Relaxed surfaces of Ti3Rh2Mo5 (P4/mmm)

Miller indices refer to the conventional cell with roughly a = 3.1 Å, c = 15.7 Å. A slab's termination, or an adsorbate's site, needn't be the most stable one. Unless it was free, the lattice is the bulk crystal's, which may come from another functional.

A (001) slab (5 Mo, 2 Rh and 3 Ti atoms), relaxed in r2SCAN with the first 4 atoms held:
10
Lattice="3.1357 0 0 0 3.1357 0 0 0 28.662" pbc="T T F"
Ti 0 0 11.915
Mo 1.568 1.568 13.473
Mo 0 0 15.024
Mo 1.568 1.568 16.613
Rh 1.568 1.568 7.567
Ti 0 0 8.77
Rh 1.568 1.568 10.371
Mo 0 0 18.194
Mo 1.568 1.568 19.78
Ti 0 0 21.249

A (110) slab (25 Mo, 10 Rh and 15 Ti atoms), relaxed in r2SCAN:
50
Lattice="4.4346 0 0 0 15.5562 0 0 0 23.5692" pbc="T T F"
Ti 0 0 7.339
Ti 0 3.088 7.389
Mo 2.217 4.707 7.399
Mo 2.217 7.778 7.362
Mo 2.217 10.849 7.399
Ti 0 12.468 7.389
Mo 0 6.192 7.458
Mo 0 9.364 7.458
Rh 2.217 1.504 7.586
Rh 2.217 14.052 7.586
Mo 0 7.778 9.527
Ti 2.217 0 9.553
Rh 0 1.483 9.614
Ti 2.217 3.076 9.554
Mo 0 4.635 9.555
Mo 2.217 6.189 9.556
Mo 2.217 9.368 9.556
Mo 0 10.921 9.555
Ti 2.217 12.48 9.554
Rh 0 14.074 9.614
Ti 0 0 11.785
Rh 2.217 1.495 11.785
Ti 0 3.088 11.785
Mo 2.217 4.641 11.785
Mo 0 6.188 11.785
Mo 2.217 7.778 11.785
Mo 0 9.368 11.785
Mo 2.217 10.915 11.785
Ti 0 12.468 11.785
Rh 2.217 14.061 11.785
Ti 2.217 0 14.016
Rh 0 1.483 13.956
Ti 2.217 3.076 14.015
Mo 0 4.635 14.015
Mo 2.217 6.189 14.013
Mo 0 7.778 14.042
Mo 2.217 9.368 14.013
Mo 0 10.921 14.015
Ti 2.217 12.48 14.015
Rh 0 14.074 13.956
Rh 2.217 1.504 15.983
Rh 2.217 14.052 15.983
Mo 0 6.192 16.111
Mo 0 9.364 16.111
Ti 0 0 16.23
Ti 0 3.088 16.18
Mo 2.217 4.707 16.17
Mo 2.217 7.778 16.208
Mo 2.217 10.849 16.17
Ti 0 12.468 16.18

A (105) slab (25 Mo, 10 Rh and 15 Ti atoms), relaxed in r2SCAN:
50
Lattice="3.1357 0 0 0 22.0866 0 0 0 23.6344" pbc="T T F"
Ti 0 2.087 7.39
Mo 1.568 4.404 7.422
Mo 1.568 8.814 7.423
Mo 1.568 13.195 7.417
Ti 0 15.416 7.444
Ti 0 19.79 7.378
Mo 0 6.611 7.483
Mo 0 11.071 7.501
Rh 1.568 21.922 7.608
Rh 1.568 17.637 7.674
Mo 1.568 2.17 9.594
Mo 0 4.346 9.562
Mo 1.568 6.587 9.578
Mo 0 8.835 9.606
Mo 1.568 11.043 9.603
Ti 0 13.246 9.62
Rh 1.568 15.41 9.64
Ti 0 17.63 9.611
Rh 1.568 19.769 9.628
Ti 0 21.996 9.595
Mo 0 2.132 11.801
Mo 1.568 4.365 11.817
Mo 0 6.598 11.834
Mo 1.568 8.795 11.807
Ti 0 11.013 11.821
Rh 1.568 13.271 11.839
Ti 0 15.409 11.817
Rh 1.568 17.546 11.796
Ti 0 19.804 11.813
Mo 1.568 22.022 11.827
Mo 1.568 6.561 14.04
Ti 0 8.821 14.04
Rh 1.568 11.048 14.007
Ti 0 13.187 14.023
Rh 1.568 15.407 13.995
Ti 0 17.571 14.015
Mo 1.568 19.774 14.032
Mo 0 21.982 14.028
Mo 1.568 2.144 14.056
Mo 0 4.385 14.073
Rh 1.568 8.895 16.026
Rh 1.568 13.181 15.96
Mo 0 19.746 16.133
Mo 0 2.12 16.152
Mo 1.568 4.327 16.212
Ti 0 6.644 16.244
Ti 0 15.402 16.19
Mo 1.568 17.622 16.218
Mo 1.568 22.003 16.211
Ti 0 11.027 16.256

A (111) slab (50 Mo, 20 Rh and 30 Ti atoms), relaxed in r2SCAN:
100
Lattice="4.4346 0 0 0 31.4269 0 0 0 25.6756" pbc="T T F"
Ti 0 0.056 7.623
Rh 0 17.456 7.833
Rh 2.217 1.388 7.898
Ti 0 3.082 7.864
Ti 2.217 18.757 7.904
Mo 2.217 4.637 8.097
Mo 0 20.441 8.077
Mo 0 6.096 8.346
Mo 2.217 21.857 8.337
Mo 2.217 7.664 8.452
Mo 0 23.465 8.467
Mo 0 9.227 8.753
Mo 2.217 24.993 8.781
Mo 2.217 10.704 8.889
Mo 0 26.494 8.937
Ti 0 12.308 9.089
Ti 2.217 28.037 9.137
Ti 0 15.375 9.405
Rh 2.217 13.882 9.488
Rh 0 29.671 9.473
Ti 2.217 31.054 9.587
Rh 2.217 16.864 9.792
Rh 0 1.157 9.889
Ti 2.217 2.714 10.032
Ti 0 18.438 9.964
Mo 0 4.265 10.226
Mo 2.217 20.014 10.199
Mo 2.217 5.8 10.428
Mo 0 21.55 10.412
Mo 0 7.382 10.602
Mo 2.217 23.124 10.608
Mo 2.217 8.949 10.834
Mo 0 24.69 10.862
Mo 0 10.489 11.032
Mo 2.217 26.218 11.087
Ti 2.217 12.033 11.226
Ti 0 27.739 11.309
Rh 0 13.587 11.511
Ti 2.217 15.054 11.649
Rh 2.217 29.288 11.609
Ti 0 30.767 11.802
Rh 0 16.531 11.889
Rh 2.217 0.829 12.013
Ti 2.217 18.118 12.146
Ti 0 2.42 12.249
Mo 2.217 3.962 12.438
Mo 0 19.676 12.394
Mo 0 5.498 12.634
Mo 2.217 21.213 12.617
Mo 2.217 7.075 12.838
Mo 0 22.788 12.838
Mo 0 8.651 13.041
Mo 2.217 24.363 13.058
Mo 2.217 10.187 13.238
Mo 0 25.9 13.282
Ti 0 11.729 13.426
Ti 2.217 27.458 13.529
Rh 2.217 13.32 13.663
Rh 0 29.045 13.787
Ti 0 14.809 13.873
Ti 2.217 30.522 14.027
Rh 2.217 16.288 14.067
Rh 0 0.562 14.165
Ti 2.217 2.116 14.45
Ti 0 17.837 14.367
Mo 0 3.66 14.643
Mo 2.217 19.358 14.589
Mo 2.217 5.2 14.842
Mo 0 20.886 14.814
Mo 0 6.767 15.073
Mo 2.217 22.452 15.068
Mo 2.217 8.349 15.248
Mo 0 24.026 15.263
Mo 0 9.884 15.449
Mo 2.217 25.562 15.477
Ti 2.217 11.435 15.644
Ti 0 27.138 15.712
Rh 0 12.992 15.787
Rh 2.217 28.712 15.883
Ti 2.217 14.522 16.088
Rh 2.217 0.267 16.188
Rh 0 15.905 16.203
Ti 0 30.201 16.271
Ti 2.217 17.539 16.539
Ti 0 1.841 16.587
Mo 0 19.082 16.739
Mo 2.217 3.445 16.786
Mo 0 4.922 16.922
Mo 2.217 20.583 16.895
Mo 2.217 6.485 17.224
Mo 0 22.111 17.209
Mo 0 8.054 17.329
Mo 2.217 23.719 17.338
Mo 2.217 9.512 17.579
Mo 0 25.135 17.599
Ti 0 11.068 17.811
Rh 2.217 12.761 17.777
Ti 2.217 26.819 17.771
Rh 0 28.12 17.843
Ti 0 14.093 18.052
